Relaxed structures from a DFT study of Hf(HN(CH3)2)(N(CH3)2)N adsorbed on Hf/N-terminated HfN(100)

They can include metastable forms and reference structures, such as a clean host or a free molecule. Learned potentials proposed many of the starting structures, and made any amorphous part.

A slab (C4H13Hf41N43), relaxed in rev-vdW-DF2 with the first 40 atoms held:
101
Lattice="10.1277 0 0 0 10.1277 0 0 0 27.5" pbc="T T F"
N 0.01 0 6
Hf 5.074 0 6
N 3.048 1.013 6
Hf 8.112 1.013 6
Hf 1.023 2.026 6
N 6.087 2.026 6
Hf 4.061 3.038 6
N 9.125 3.038 6
N 2.035 4.051 6
Hf 7.099 4.051 6
Hf 0.01 5.064 6
N 5.074 5.064 6
Hf 3.048 6.077 6
N 8.112 6.077 6
N 1.023 7.089 6
Hf 6.087 7.089 6
N 4.061 8.102 6
Hf 9.125 8.102 6
Hf 2.035 9.115 6
N 7.099 9.115 6
Hf 0.01 0 8.265
N 5.074 0 8.265
Hf 3.048 1.013 8.265
N 8.112 1.013 8.265
N 1.023 2.026 8.265
Hf 6.087 2.026 8.265
N 4.061 3.038 8.265
Hf 9.125 3.038 8.265
Hf 2.035 4.051 8.265
N 7.099 4.051 8.265
N 0.01 5.064 8.265
Hf 5.074 5.064 8.265
N 3.048 6.077 8.265
Hf 8.112 6.077 8.265
Hf 1.023 7.089 8.265
N 6.087 7.089 8.265
Hf 4.061 8.102 8.265
N 9.125 8.102 8.265
N 2.035 9.115 8.265
Hf 7.099 9.115 8.265
Hf 5.075 0.005 10.509
Hf 8.128 1.035 10.515
Hf 1.006 2.06 10.521
Hf 4.052 3.049 10.525
Hf 7.139 4.054 10.525
Hf 3.031 6.066 10.514
N 8.108 6.073 10.542
Hf 6.111 7.078 10.524
N 4.069 8.098 10.549
Hf 9.133 8.071 10.531
Hf 2.03 9.107 10.518
N 0.012 0 10.561
N 3.039 1.016 10.565
N 6.091 2.032 10.556
N 9.126 3.034 10.584
N 2.026 4.056 10.595
N 5.084 5.066 10.557
Hf 10.122 5.053 10.625
N 1.02 7.076 10.585
N 7.105 9.123 10.553
Hf 3.053 1.002 12.713
Hf 6.06 2.022 12.698
Hf 5.072 5.072 12.7
Hf 4.081 8.11 12.701
Hf 7.093 9.127 12.693
Hf 0.022 10.106 12.7
N 5.082 0.003 12.846
N 8.106 0.986 12.809
N 1.039 1.996 12.765
N 7.085 4.039 12.777
Hf 2.106 4.061 12.818
N 3.088 6.096 12.788
Hf 8.077 6.124 12.817
Hf 1.101 7.133 12.789
N 6.075 7.101 12.833
N 9.123 8.122 12.811
N 4.076 3.04 12.857
N 10.106 5.059 12.872
N 2.053 9.128 12.858
Hf 9.114 2.961 13.041
N 9.32 3.255 15.026
Hf 10.032 4.999 15.067
N 8.114 6.108 15.156
H 6.886 4.401 15.361
H 9.167 7.933 15.432
H 6.016 5.98 15.533
H 7.386 8.096 15.495
C 6.955 5.424 15.751
C 8.242 7.435 15.767
H 1.975 4.638 16.615
H 7.044 5.366 16.855
H 1.79 6.96 16.919
H 8.243 7.372 16.876
N 1.108 4.971 17.078
H 0.545 2.999 17.551
C 1.393 6.283 17.691
C 0.671 3.959 18.064
H 0.463 6.711 18.091
H 9.827 4.257 18.481
H 2.124 6.195 18.514
H 1.398 3.865 18.89

A slab (C4H13Hf41N43), relaxed in rev-vdW-DF2 with the first 40 atoms held:
101
Lattice="10.1277 0 0 0 10.1277 0 0 0 27.5" pbc="T T F"
N 0.01 0 6
Hf 5.074 0 6
N 3.048 1.013 6
Hf 8.112 1.013 6
Hf 1.023 2.026 6
N 6.087 2.026 6
Hf 4.061 3.038 6
N 9.125 3.038 6
N 2.035 4.051 6
Hf 7.099 4.051 6
Hf 0.01 5.064 6
N 5.074 5.064 6
Hf 3.048 6.077 6
N 8.112 6.077 6
N 1.023 7.089 6
Hf 6.087 7.089 6
N 4.061 8.102 6
Hf 9.125 8.102 6
Hf 2.035 9.115 6
N 7.099 9.115 6
Hf 0.01 0 8.265
N 5.074 0 8.265
Hf 3.048 1.013 8.265
N 8.112 1.013 8.265
N 1.023 2.026 8.265
Hf 6.087 2.026 8.265
N 4.061 3.038 8.265
Hf 9.125 3.038 8.265
Hf 2.035 4.051 8.265
N 7.099 4.051 8.265
N 0.01 5.064 8.265
Hf 5.074 5.064 8.265
N 3.048 6.077 8.265
Hf 8.112 6.077 8.265
Hf 1.023 7.089 8.265
N 6.087 7.089 8.265
Hf 4.061 8.102 8.265
N 9.125 8.102 8.265
N 2.035 9.115 8.265
Hf 7.099 9.115 8.265
N 3.047 1.014 10.543
Hf 8.074 1.008 10.521
Hf 1.042 2.01 10.528
Hf 4.079 3.003 10.525
Hf 7.087 4.023 10.509
Hf 0.015 5.063 10.514
Hf 3.056 6.082 10.528
Hf 6.085 7.108 10.512
Hf 9.113 8.111 10.518
Hf 2.065 9.127 10.53
Hf 5.075 0.019 10.625
N 6.089 2.029 10.581
N 9.128 3.032 10.557
N 2.046 4.046 10.551
N 5.078 5.056 10.556
N 8.109 6.067 10.56
N 1.024 7.096 10.551
N 4.07 8.113 10.588
N 7.09 9.119 10.594
N 0.003 10.126 10.563
Hf 9.152 3.045 12.696
Hf 2.033 4.071 12.696
Hf 5.077 5.069 12.698
Hf 8.125 6.065 12.705
Hf 1.015 7.083 12.706
Hf 0.002 10.118 12.704
Hf 2.99 1.015 12.818
N 8.146 1.017 12.767
N 1.002 2.028 12.831
N 4.057 3.054 12.777
N 7.12 4.067 12.803
N 6.101 7.048 12.783
Hf 4.059 8.019 12.79
Hf 7.128 9.049 12.817
N 2.02 9.101 12.809
N 5.054 0.028 12.872
N 0.012 5.06 12.855
N 3.053 6.055 12.866
N 9.135 8.093 12.854
Hf 6.141 2.077 13.038
N 6.029 1.742 15.023
Hf 5.064 0.124 15.068
N 3.025 0.994 15.155
H 3.655 2.999 15.362
H 2.202 9.182 15.432
H 0.999 0.378 15.497
H 1.869 2.748 15.536
C 2.043 0.093 15.768
C 2.878 2.33 15.752
H 6.62 8.838 16.617
H 2.095 0.129 16.877
H 2.979 2.293 16.856
H 4.679 7.549 16.913
N 5.821 9.314 17.077
H 7.019 0.849 17.556
C 4.964 8.277 17.687
C 6.343 0.153 18.067
H 4.053 8.744 18.086
H 5.506 0.73 18.484
H 5.484 7.756 18.51
H 6.865 9.767 18.892

A slab (C4H13Hf41N43), relaxed in rev-vdW-DF2 with the first 40 atoms held:
101
Lattice="10.1277 0 0 0 10.1277 0 0 0 27.5" pbc="T T F"
N 0.01 0 6
Hf 5.074 0 6
N 3.048 1.013 6
Hf 8.112 1.013 6
Hf 1.023 2.026 6
N 6.087 2.026 6
Hf 4.061 3.038 6
N 9.125 3.038 6
N 2.035 4.051 6
Hf 7.099 4.051 6
Hf 0.01 5.064 6
N 5.074 5.064 6
Hf 3.048 6.077 6
N 8.112 6.077 6
N 1.023 7.089 6
Hf 6.087 7.089 6
N 4.061 8.102 6
Hf 9.125 8.102 6
Hf 2.035 9.115 6
N 7.099 9.115 6
Hf 0.01 0 8.265
N 5.074 0 8.265
Hf 3.048 1.013 8.265
N 8.112 1.013 8.265
N 1.023 2.026 8.265
Hf 6.087 2.026 8.265
N 4.061 3.038 8.265
Hf 9.125 3.038 8.265
Hf 2.035 4.051 8.265
N 7.099 4.051 8.265
N 0.01 5.064 8.265
Hf 5.074 5.064 8.265
N 3.048 6.077 8.265
Hf 8.112 6.077 8.265
Hf 1.023 7.089 8.265
N 6.087 7.089 8.265
Hf 4.061 8.102 8.265
N 9.125 8.102 8.265
N 2.035 9.115 8.265
Hf 7.099 9.115 8.265
Hf 5.056 0.036 10.525
Hf 8.093 1.028 10.528
Hf 1.06 2.031 10.521
N 6.087 2.024 10.543
Hf 7.07 4.039 10.53
Hf 0.021 5.055 10.518
Hf 3.05 6.058 10.512
Hf 6.079 7.084 10.528
Hf 9.12 8.103 10.514
Hf 2.048 9.143 10.509
N 0.007 0.006 10.557
N 3.046 1.009 10.581
Hf 4.059 3.019 10.625
N 9.132 3.04 10.563
N 2.045 4.047 10.593
N 5.065 5.053 10.588
N 8.111 6.07 10.551
N 1.026 7.1 10.56
N 4.057 8.11 10.556
N 7.089 9.12 10.551
Hf 9.133 3.049 12.704
Hf 8.119 6.083 12.706
Hf 1.01 7.101 12.705
Hf 4.057 8.098 12.698
Hf 7.102 9.095 12.696
Hf 10.11 10.121 12.696
N 8.133 1.01 12.831
N 0.989 2.021 12.767
Hf 6.145 2.024 12.818
Hf 2.006 4.118 12.816
N 7.115 4.065 12.809
Hf 5.075 5.148 12.791
N 3.034 6.119 12.783
N 2.014 9.1 12.803
N 5.077 10.113 12.777
N 4.08 3.01 12.872
N 0 5.073 12.854
N 6.082 7.112 12.866
N 9.122 8.106 12.855
Hf 2.994 0.962 13.039
N 3.106 1.298 15.024
Hf 4.071 2.916 15.067
N 6.11 2.045 15.156
H 5.478 0.04 15.363
H 6.936 3.983 15.431
H 7.265 0.289 15.534
H 8.137 2.659 15.493
C 6.256 0.708 15.752
C 7.094 2.944 15.766
H 2.545 4.4 16.572
H 6.157 0.745 16.856
H 7.045 2.908 16.875
H 4.537 5.591 16.919
N 3.305 3.886 17.058
H 2.004 2.293 17.506
C 4.197 4.879 17.687
C 2.704 2.952 18.034
H 5.074 4.369 18.11
H 3.496 2.33 18.473
H 3.685 5.429 18.495
H 2.189 3.496 18.844

A slab (C4H13Hf41N43), relaxed in rev-vdW-DF2 with the first 40 atoms held:
101
Lattice="10.1277 0 0 0 10.1277 0 0 0 27.5" pbc="T T F"
N 0.01 0 6
Hf 5.074 0 6
N 3.048 1.013 6
Hf 8.112 1.013 6
Hf 1.023 2.026 6
N 6.087 2.026 6
Hf 4.061 3.038 6
N 9.125 3.038 6
N 2.035 4.051 6
Hf 7.099 4.051 6
Hf 0.01 5.064 6
N 5.074 5.064 6
Hf 3.048 6.077 6
N 8.112 6.077 6
N 1.023 7.089 6
Hf 6.087 7.089 6
N 4.061 8.102 6
Hf 9.125 8.102 6
Hf 2.035 9.115 6
N 7.099 9.115 6
Hf 0.01 0 8.265
N 5.074 0 8.265
Hf 3.048 1.013 8.265
N 8.112 1.013 8.265
N 1.023 2.026 8.265
Hf 6.087 2.026 8.265
N 4.061 3.038 8.265
Hf 9.125 3.038 8.265
Hf 2.035 4.051 8.265
N 7.099 4.051 8.265
N 0.01 5.064 8.265
Hf 5.074 5.064 8.265
N 3.048 6.077 8.265
Hf 8.112 6.077 8.265
Hf 1.023 7.089 8.265
N 6.087 7.089 8.265
Hf 4.061 8.102 8.265
N 9.125 8.102 8.265
N 2.035 9.115 8.265
Hf 7.099 9.115 8.265
Hf 8.099 0.984 10.51
Hf 1.028 2.025 10.514
Hf 4.069 3.044 10.528
Hf 7.096 4.068 10.512
Hf 0 5.071 10.518
Hf 3.079 6.087 10.53
N 4.061 8.104 10.542
Hf 9.087 8.098 10.521
Hf 2.054 9.1 10.527
Hf 5.092 10.093 10.524
N 3.059 1.008 10.551
N 6.09 2.018 10.557
N 9.122 3.027 10.559
N 2.038 4.057 10.552
N 5.082 5.074 10.59
N 8.103 6.08 10.59
N 1.016 7.088 10.561
Hf 6.088 7.109 10.625
N 7.101 9.118 10.581
N 0.013 10.122 10.556
Hf 0.038 0.006 12.696
Hf 3.046 1.033 12.696
Hf 6.09 2.029 12.7
Hf 9.137 3.025 12.704
Hf 2.029 4.044 12.708
Hf 1.016 7.079 12.701
N 5.07 0.015 12.776
N 8.133 1.026 12.804
N 7.115 4.009 12.783
Hf 5.073 4.979 12.799
Hf 8.142 6.009 12.803
N 3.033 6.063 12.807
Hf 4.001 8.107 12.812
N 9.158 8.105 12.771
N 2.015 9.117 12.831
N 1.025 2.021 12.855
N 4.066 3.015 12.864
N 0.019 5.055 12.857
N 6.067 7.117 12.873
Hf 7.152 9.164 13.043
N 7.025 8.83 15.027
Hf 6.063 7.208 15.065
N 4.03 8.092 15.161
H 3.151 6.176 15.426
H 1.979 7.532 15.432
H 4.693 10.088 15.371
H 2.898 9.871 15.501
C 3.005 7.221 15.744
C 3.894 9.436 15.744
H 8.868 6.483 16.538
H 6.883 5.253 16.791
H 3.014 7.269 16.853
H 3.964 9.404 16.851
N 6.843 6.247 17.059
C 8.21 6.702 17.392
H 8.197 7.79 17.541
H 4.932 5.965 17.918
C 5.901 6.414 18.182
H 8.589 6.195 18.297
H 5.757 7.486 18.379
H 6.275 5.936 19.103

A slab (C4H13Hf41N43), relaxed in rev-vdW-DF2 with the first 40 atoms held:
101
Lattice="10.1277 0 0 0 10.1277 0 0 0 27.5" pbc="T T F"
N 0.01 0 6
Hf 5.074 0 6
N 3.048 1.013 6
Hf 8.112 1.013 6
Hf 1.023 2.026 6
N 6.087 2.026 6
Hf 4.061 3.038 6
N 9.125 3.038 6
N 2.035 4.051 6
Hf 7.099 4.051 6
Hf 0.01 5.064 6
N 5.074 5.064 6
Hf 3.048 6.077 6
N 8.112 6.077 6
N 1.023 7.089 6
Hf 6.087 7.089 6
N 4.061 8.102 6
Hf 9.125 8.102 6
Hf 2.035 9.115 6
N 7.099 9.115 6
Hf 0.01 0 8.265
N 5.074 0 8.265
Hf 3.048 1.013 8.265
N 8.112 1.013 8.265
N 1.023 2.026 8.265
Hf 6.087 2.026 8.265
N 4.061 3.038 8.265
Hf 9.125 3.038 8.265
Hf 2.035 4.051 8.265
N 7.099 4.051 8.265
N 0.01 5.064 8.265
Hf 5.074 5.064 8.265
N 3.048 6.077 8.265
Hf 8.112 6.077 8.265
Hf 1.023 7.089 8.265
N 6.087 7.089 8.265
Hf 4.061 8.102 8.265
N 9.125 8.102 8.265
N 2.035 9.115 8.265
Hf 7.099 9.115 8.265
Hf 8.137 1.001 10.524
Hf 1.031 1.994 10.531
N 6.095 2.021 10.549
Hf 4.055 3.03 10.518
Hf 7.101 4.056 10.509
Hf 0.026 5.086 10.515
Hf 3.032 6.111 10.521
Hf 6.077 7.099 10.525
Hf 9.164 8.105 10.525
N 0.006 10.124 10.542
Hf 5.057 10.117 10.514
N 3.046 0.999 10.585
N 9.13 3.046 10.553
N 2.038 4.051 10.561
N 5.065 5.067 10.565
N 8.116 6.083 10.556
N 1.024 7.085 10.584
N 4.051 8.107 10.594
Hf 2.02 9.104 10.625
N 7.11 9.117 10.557
Hf 6.107 2.033 12.701
Hf 9.119 3.05 12.693
Hf 2.048 4.03 12.7
Hf 5.079 5.053 12.713
Hf 8.086 6.073 12.698
Hf 7.097 9.124 12.7
N 5.114 0.019 12.787
Hf 10.103 0.047 12.817
N 8.101 1.024 12.833
Hf 3.127 1.056 12.789
N 1.021 2.046 12.81
N 7.108 4.054 12.846
N 0.004 5.037 12.809
N 3.065 6.047 12.765
Hf 4.132 8.112 12.817
N 9.111 8.09 12.778
N 4.079 3.052 12.858
N 6.102 7.091 12.857
N 2.003 9.11 12.872
Hf 1.012 7.012 13.042
N 1.22 7.306 15.026
Hf 1.931 9.051 15.067
N 0.013 0.032 15.156
H 1.068 1.855 15.432
H 8.913 8.452 15.362
H 9.414 2.02 15.496
H 8.043 10.031 15.536
C 0.143 1.358 15.768
C 8.983 9.476 15.752
H 4.024 8.731 16.588
H 3.777 0.915 16.919
H 0.144 1.296 16.876
H 9.073 9.417 16.856
N 3.153 9.034 17.065
H 2.656 7.041 17.523
C 3.408 0.22 17.688
C 2.759 8 18.045
H 2.471 0.617 18.103
H 4.149 0.145 18.503
H 1.783 8.263 18.476
H 3.497 7.918 18.862
